Relaxed structures: P-3m1 La2O2Se(0001) on P-3m1 La2O3(0001)

1 cell of La2O2Se(0001) on 1 of La2O3(0001), with [1-210] along [11-20]; the film is strained by −3.7% and −3.7% in the plane and +3.0% along its normal. The learned potential PET-MAD placed the film on the substrate, for up to three pairs of terminations. DFT then relaxed up to 6 Å on each side of the interface, with the rest of the substrate held and the rest of the film rigid, and the same atoms of each slab alone.

The interface (12 La, 15 O and 3 Se atoms), relaxed in r2SCAN+rVV10:
30
Lattice="3.9241 0 0 -1.9621 3.3984 0 0 0 51.84" pbc="T T F"
O -0.001 2.262 6.657
La 1.959 1.127 7.285
O 0.003 0.007 8.82
La -0.003 2.263 10.314
O 1.964 1.134 10.988
O 0 2.266 12.753
La 1.962 1.133 13.412
O 0 0 14.902
La 0 2.266 16.393
O 1.962 1.133 17.051
O -0.001 2.266 18.831
La 1.96 1.132 19.491
O -0.001 0.004 20.98
La -0.005 2.268 22.471
O 1.958 1.136 23.129
O -0.005 2.269 24.921
La 1.957 1.137 25.591
Se 3.918 0.004 27.702
La -0.007 2.269 29.815
O 1.956 1.136 30.483
O -0.006 2.269 32.291
La 1.956 1.136 32.958
Se 3.918 0.004 35.072
La -0.006 2.269 37.187
O 1.956 1.136 37.853
O -0.006 2.269 39.661
La 1.956 1.136 40.328
Se 3.915 0.007 42.453
La -0.006 2.267 44.579
O 1.956 1.135 45.185

The strained slab of P-3m1 La2O2Se(0001) alone (6 La, 6 O and 3 Se atoms), relaxed in r2SCAN+rVV10:
15
Lattice="3.9241 0 0 -1.9621 3.3984 0 0 0 33.6" pbc="T T F"
O -0.008 2.269 6.7
La 1.954 1.137 7.322
Se 3.916 0.004 9.427
La -0.008 2.269 11.537
O 1.955 1.136 12.209
O -0.007 2.269 14.017
La 1.955 1.136 14.684
Se 3.917 0.004 16.798
La -0.007 2.269 18.913
O 1.955 1.136 19.579
O -0.007 2.269 21.387
La 1.955 1.136 22.054
Se 3.914 0.007 24.179
La -0.007 2.267 26.305
O 1.955 1.135 26.911
